Relaxed point defects in Y3Co (Pnma)

Each is one defect in a periodic cell, named by the atoms that it adds and removes. Nearby atoms may have rearranged, and its site needn't be the most stable one. Unless it was free, the lattice is the bulk crystal's, which may come from another functional.

One interstitial H atom (Co4HY12, net moment 0.1 μB), relaxed in r2SCAN with the lattice free:
17
Lattice="-0.0245 -0.1399 6.3238 6.9722 -0.1357 6.2963 0.0054 9.6661 -0.2135" pbc="T T T"
Y 0.318 2.46 0.885
H 0.698 4.299 1.988
Co 0.813 7.492 2.754
Y 3.173 7.122 3.911
Y 1.132 3.966 4.133
Y 1.205 0.507 4.276
Y 4.661 4.059 5.1
Y 4.694 0.587 5.169
Co 2.674 2.323 5.97
Co 4.282 6.924 6.425
Y 2.275 8.81 7.229
Y 2.226 5.323 7.338
Y 5.761 8.864 8.132
Y 5.826 5.39 8.227
Y 3.807 2.249 8.487
Co 6.113 1.938 9.742
Y 6.634 7.001 11.547
